Relaxed structures: I41/amd Sn(110) on C2/m CuAl(10-1)

6 cells of Sn(110) on 2 of CuAl(10-1), with [1-10] along [010]; the film is strained by +2.5% and −1.6% in the plane and +0.0% along its normal. The learned potential PET-MAD placed the film on the substrate, for up to three pairs of terminations. DFT then relaxed up to 6 Å on each side of the interface, with the rest of the substrate held and the rest of the film rigid, and the same atoms of each slab alone.

The interface (Al40Cu40Sn36), relaxed in r2SCAN+rVV10:
116
Lattice="8.1243 0 0 0 9.7954 0 0 0 38.4" pbc="T T F"
Al 4.061 8.262 6.976
Al 8.123 8.262 6.976
Cu 4.061 1.041 7.229
Cu 8.123 1.041 7.229
Al 0 3.603 7.735
Al 4.062 3.603 7.735
Al 2.03 9.745 7.994
Al 6.093 9.745 7.994
Cu 2.031 2.34 8.103
Cu 6.093 2.34 8.103
Cu 2.031 4.844 8.315
Cu 6.093 4.844 8.315
Cu 2.03 7.388 8.307
Cu 6.092 7.388 8.307
Al 0 6.134 8.914
Al 4.062 6.134 8.914
Cu 4.061 8.735 9.386
Cu 8.123 8.735 9.386
Al 0 1.433 9.616
Al 4.062 1.433 9.616
Al 2.031 3.332 10.314
Al 6.093 3.332 10.314
Cu 2.03 5.993 10.524
Cu 6.093 5.993 10.524
Al 2.03 8.627 10.815
Al 6.093 8.627 10.815
Cu 4.061 7.27 11.488
Cu 8.123 7.27 11.488
Al 0.001 4.902 11.558
Al 4.063 4.902 11.558
Cu 4.06 9.794 11.664
Cu 8.122 9.794 11.664
Cu -0.001 2.54 11.803
Cu 4.062 2.54 11.803
Al 2.031 1.212 12.412
Al 6.093 1.212 12.412
Cu 2.031 3.843 12.722
Cu 6.093 3.843 12.722
Al 2.031 6.436 12.934
Al 6.093 6.436 12.934
Al 0 8.278 13.695
Al 4.062 8.278 13.695
Cu 0 1.076 13.907
Cu 4.062 1.076 13.907
Al 0 3.706 14.217
Al 4.062 3.706 14.217
Cu 2.029 2.39 14.892
Cu 6.091 2.387 14.891
Al 2.034 0.02 15.032
Al 6.088 0.018 15.03
Cu 2.031 4.916 15.019
Cu 6.089 4.918 15.019
Cu 2.039 7.441 15.156
Cu 6.078 7.438 15.162
Al 4.057 6.103 15.819
Al 8.121 6.124 15.764
Cu 4.056 8.749 16.122
Cu 8.122 8.755 16.093
Al 4.056 1.548 16.335
Al 8.122 1.549 16.325
Al 2.063 3.413 17.091
Al 6.053 3.405 17.076
Cu 2.037 6 17.305
Cu 6.073 5.984 17.314
Al 2.032 8.632 17.638
Al 6.084 8.63 17.631
Cu 8.121 7.324 18.21
Al 0.009 4.903 18.324
Cu 4.05 7.332 18.334
Cu 0.001 0.035 18.385
Cu 4.056 0.042 18.404
Cu 0.001 2.532 18.502
Cu 4.06 2.568 18.522
Al 4.041 4.952 18.506
Al 2.04 1.231 19.144
Al 6.082 1.216 19.141
Cu 6.148 3.844 19.503
Cu 1.977 3.822 19.554
Al 1.886 6.439 19.742
Al 6.206 6.438 19.714
Sn 8.027 8.31 20.813
Sn 4.135 0.397 21.124
Sn 8.079 1.683 21.147
Sn 4.116 3.671 21.213
Sn 4.088 7.176 21.228
Sn 8.062 4.812 21.301
Sn 1.786 7.144 23.194
Sn 1.952 0.57 23.256
Sn 5.941 2.183 23.289
Sn 5.922 5.566 23.349
Sn 6.055 8.767 23.32
Sn 1.96 3.78 23.372
Sn 7.879 0.354 25.328
Sn 3.768 1.879 25.34
Sn 7.825 3.598 25.324
Sn 3.761 5.221 25.326
Sn 7.836 6.858 25.345
Sn 3.78 8.428 25.29
Sn 5.718 0.838 27.352
Sn 1.655 2.47 27.352
Sn 5.718 4.103 27.352
Sn 1.655 5.736 27.352
Sn 5.718 7.368 27.352
Sn 1.655 9.001 27.352
Sn 3.694 0.002 29.474
Sn 7.756 1.635 29.474
Sn 3.694 3.267 29.474
Sn 7.756 4.9 29.474
Sn 3.694 6.532 29.474
Sn 7.756 8.165 29.474
Sn 1.671 0.841 31.477
Sn 5.733 2.474 31.477
Sn 1.671 4.107 31.477
Sn 5.733 5.739 31.477
Sn 1.671 7.372 31.477
Sn 5.733 9.004 31.477

The strained slab of I41/amd Sn(110) alone (Sn36), relaxed in r2SCAN+rVV10:
36
Lattice="8.1243 0 0 0 9.7954 0 0 0 24" pbc="T T F"
Sn 4.108 0.625 6.88
Sn 0.048 2.258 6.88
Sn 4.109 3.891 6.88
Sn 0.046 5.524 6.88
Sn 4.107 7.156 6.881
Sn 0.045 8.788 6.881
Sn 1.88 0.644 8.821
Sn 5.943 2.277 8.82
Sn 1.88 3.91 8.82
Sn 5.942 5.543 8.821
Sn 1.879 7.175 8.822
Sn 5.941 8.808 8.822
Sn 7.878 0.513 10.993
Sn 3.816 2.145 10.992
Sn 7.878 3.777 10.992
Sn 3.816 5.41 10.993
Sn 7.878 7.043 10.993
Sn 3.816 8.676 10.993
Sn 5.654 0.743 12.988
Sn 1.592 2.375 12.988
Sn 5.654 4.008 12.988
Sn 1.592 5.64 12.988
Sn 5.654 7.273 12.988
Sn 1.592 8.906 12.988
Sn 7.693 1.539 15.11
Sn 3.631 3.172 15.11
Sn 7.693 4.805 15.11
Sn 3.631 6.437 15.11
Sn 7.693 8.07 15.11
Sn 3.631 9.702 15.11
Sn 1.607 0.746 17.113
Sn 5.67 2.379 17.113
Sn 1.607 4.011 17.113
Sn 5.67 5.644 17.113
Sn 1.607 7.277 17.113
Sn 5.67 8.909 17.113

The interface (Al40Cu40Sn36), relaxed in r2SCAN+rVV10:
116
Lattice="8.1243 0 0 0 9.7954 0 0 0 38.4" pbc="T T F"
Al 2.026 6.399 6.825
Al 6.089 6.399 6.825
Al 4.061 8.195 7.31
Al 8.123 8.195 7.31
Cu 4.061 1.003 7.66
Cu 8.123 1.003 7.66
Al 4.061 3.604 8.072
Al 8.123 3.604 8.072
Al 2.03 9.722 8.407
Al 6.092 9.722 8.407
Cu 2.03 2.321 8.553
Cu 6.092 2.321 8.553
Cu 2.029 4.835 8.703
Cu 6.091 4.835 8.703
Cu 2.029 7.428 9.03
Cu 6.091 7.428 9.03
Al -0.001 6.081 9.446
Al 4.061 6.081 9.446
Cu 4.061 8.745 9.802
Cu 8.123 8.745 9.802
Al 4.06 1.45 10.04
Al 8.123 1.45 10.04
Al 2.031 3.339 10.755
Al 6.093 3.339 10.755
Cu 2.031 5.925 11.035
Cu 6.093 5.925 11.035
Al 2.031 8.65 11.298
Al 6.093 8.65 11.298
Cu 4.061 7.272 11.939
Cu 8.123 7.272 11.939
Cu 4.061 0.006 12.118
Cu 8.123 0.006 12.118
Al 0.001 4.898 12.081
Al 4.063 4.898 12.081
Cu 0 2.539 12.202
Cu 4.062 2.539 12.202
Al 2.031 1.212 12.884
Al 6.093 1.212 12.884
Cu 2.031 3.843 13.195
Cu 6.093 3.843 13.195
Al 2.031 6.436 13.406
Al 6.093 6.436 13.406
Al 0 8.278 14.168
Al 4.062 8.278 14.168
Cu 0 1.076 14.379
Cu 4.062 1.076 14.379
Al 0.003 3.71 14.695
Al 4.061 3.706 14.702
Cu 2.033 2.391 15.373
Cu 6.094 2.388 15.366
Al 2.033 0.014 15.509
Al 6.094 0.013 15.507
Cu 2.032 4.928 15.484
Cu 6.095 4.926 15.479
Cu 2.04 7.432 15.604
Cu 6.087 7.427 15.611
Al 0.004 6.139 16.321
Al 4.063 6.096 16.336
Cu 0 8.727 16.57
Cu 4.063 8.758 16.582
Al 0 1.547 16.77
Al 4.063 1.558 16.808
Al 6.059 3.456 17.542
Al 2.099 3.469 17.558
Cu 2.044 6.009 17.848
Cu 6.093 5.987 17.836
Al 2.024 8.545 18.089
Al 6.106 8.556 18.089
Cu 4.077 7.33 18.673
Cu 0.008 0.002 18.794
Cu 4.064 0.017 18.835
Al 0.043 4.904 18.788
Cu 8.113 7.304 18.834
Cu 0.018 2.522 18.922
Cu 4.078 2.567 19.017
Al 4.058 5.011 19.057
Al 2.001 1.188 19.497
Al 6.132 1.21 19.508
Cu 1.974 3.719 20.014
Cu 6.2 3.827 19.951
Sn 8.02 8.877 21.247
Sn 7.697 5.823 21.298
Sn 4.039 7.375 21.261
Sn 4.048 0.791 21.447
Sn 8.071 2.466 21.586
Sn 4.14 3.946 21.629
Sn 1.644 4.485 23.213
Sn 1.827 7.644 23.245
Sn 5.923 9.225 23.386
Sn 1.811 0.985 23.48
Sn 5.771 6.096 23.481
Sn 5.935 2.686 23.661
Sn 7.794 7.343 25.435
Sn 3.669 8.83 25.442
Sn 7.777 0.743 25.529
Sn 3.649 2.338 25.501
Sn 7.814 4.133 25.528
Sn 3.661 5.539 25.501
Sn 5.622 1.248 27.502
Sn 1.56 2.88 27.502
Sn 5.622 4.513 27.502
Sn 1.56 6.146 27.502
Sn 5.622 7.778 27.502
Sn 1.56 9.411 27.502
Sn 3.599 0.412 29.625
Sn 7.661 2.045 29.625
Sn 3.599 3.677 29.625
Sn 7.661 5.31 29.625
Sn 3.599 6.942 29.625
Sn 7.661 8.575 29.625
Sn 1.575 1.251 31.628
Sn 5.637 2.884 31.628
Sn 1.575 4.516 31.628
Sn 5.637 6.149 31.628
Sn 1.575 7.782 31.628
Sn 5.637 9.414 31.628

The interface (Al40Cu40Sn36), relaxed in r2SCAN+rVV10:
116
Lattice="8.1243 0 0 0 9.7954 0 0 0 38.4" pbc="T T F"
Cu 2.03 6.043 6.767
Cu 6.092 6.043 6.767
Al 2.03 8.544 7.278
Al 6.092 8.544 7.278
Al -0.001 4.831 7.46
Al 4.062 4.831 7.46
Cu 0 7.257 7.572
Cu 4.062 7.257 7.572
Cu 0 9.779 7.82
Cu 4.062 9.779 7.82
Cu 0 2.511 8.055
Cu 4.063 2.511 8.055
Al 2.032 1.268 8.421
Al 6.094 1.268 8.421
Cu 2.03 3.859 8.642
Cu 6.092 3.859 8.642
Al 2.03 6.321 9.121
Al 6.093 6.321 9.121
Al 4.061 8.22 9.783
Al 8.123 8.22 9.783
Cu -0.001 1.043 10.067
Cu 4.061 1.043 10.067
Al 0 3.772 10.237
Al 4.062 3.772 10.237
Cu 2.03 2.398 10.913
Cu 6.092 2.398 10.913
Al 2.032 0.008 11.037
Al 6.094 0.008 11.037
Cu 2.029 4.889 11.122
Cu 6.091 4.889 11.122
Cu 2.031 7.441 11.29
Cu 6.093 7.441 11.29
Al 0 6.117 11.879
Al 4.062 6.117 11.879
Cu 0 8.748 12.189
Cu 4.062 8.748 12.189
Al 0 1.545 12.4
Al 4.062 1.545 12.4
Al 2.031 3.388 13.162
Al 6.093 3.388 13.162
Cu 2.031 5.981 13.373
Cu 6.093 5.981 13.373
Al 2.031 8.611 13.684
Al 6.093 8.611 13.684
Cu 0 7.296 14.344
Cu 4.062 7.31 14.366
Cu 4.062 0.022 14.48
Cu 8.122 0.025 14.469
Al 4.059 4.922 14.48
Al 8.123 4.92 14.5
Cu 4.059 2.542 14.599
Cu 8.121 2.543 14.593
Al 2.027 1.2 15.311
Al 6.091 1.199 15.312
Cu 2.023 3.848 15.576
Cu 6.096 3.851 15.577
Al 2.039 6.488 15.78
Al 6.086 6.499 15.781
Al 4.057 8.324 16.641
Al 8.122 8.313 16.558
Cu 4.062 1.099 16.778
Cu 8.118 1.072 16.765
Al 4.059 3.743 17.06
Al 8.12 3.707 17.106
Cu 2.027 2.397 17.778
Cu 6.085 2.411 17.789
Cu 2.022 4.984 17.783
Cu 6.098 5.002 17.782
Cu 2.023 7.437 17.992
Cu 6.096 7.434 18.016
Al 2.077 0.018 18.07
Al 6.039 0.017 18.061
Al 4.049 6.093 18.702
Al 0.018 6.135 18.788
Cu 0.001 8.734 18.938
Cu 4.054 8.643 19.146
Al 8.107 1.501 19.174
Al 4.064 1.758 19.191
Al 1.732 3.725 19.833
Al 6.346 3.778 19.841
Sn 4.045 3.82 21.346
Sn 3.906 7.053 21.36
Sn 3.953 0.28 21.462
Sn 0.026 5.45 21.518
Sn 0.012 8.872 21.469
Sn 8.018 2.35 21.748
Sn 5.941 6.187 23.384
Sn 5.981 9.393 23.432
Sn 1.897 0.923 23.485
Sn 1.896 7.537 23.456
Sn 5.824 2.881 23.648
Sn 1.944 4.239 23.573
Sn 7.926 6.964 25.548
Sn 3.873 8.643 25.536
Sn 7.899 0.49 25.581
Sn 3.808 2.017 25.6
Sn 7.918 3.752 25.607
Sn 3.916 5.462 25.553
Sn 5.868 1.234 27.596
Sn 1.806 2.866 27.596
Sn 5.868 4.499 27.596
Sn 1.806 6.132 27.596
Sn 5.868 7.764 27.596
Sn 1.806 9.397 27.596
Sn 3.844 0.398 29.719
Sn 7.907 2.031 29.719
Sn 3.844 3.663 29.719
Sn 7.907 5.296 29.719
Sn 3.844 6.928 29.719
Sn 7.907 8.561 29.719
Sn 1.821 1.238 31.722
Sn 5.883 2.87 31.722
Sn 1.821 4.503 31.722
Sn 5.883 6.135 31.722
Sn 1.821 7.768 31.722
Sn 5.883 9.4 31.722
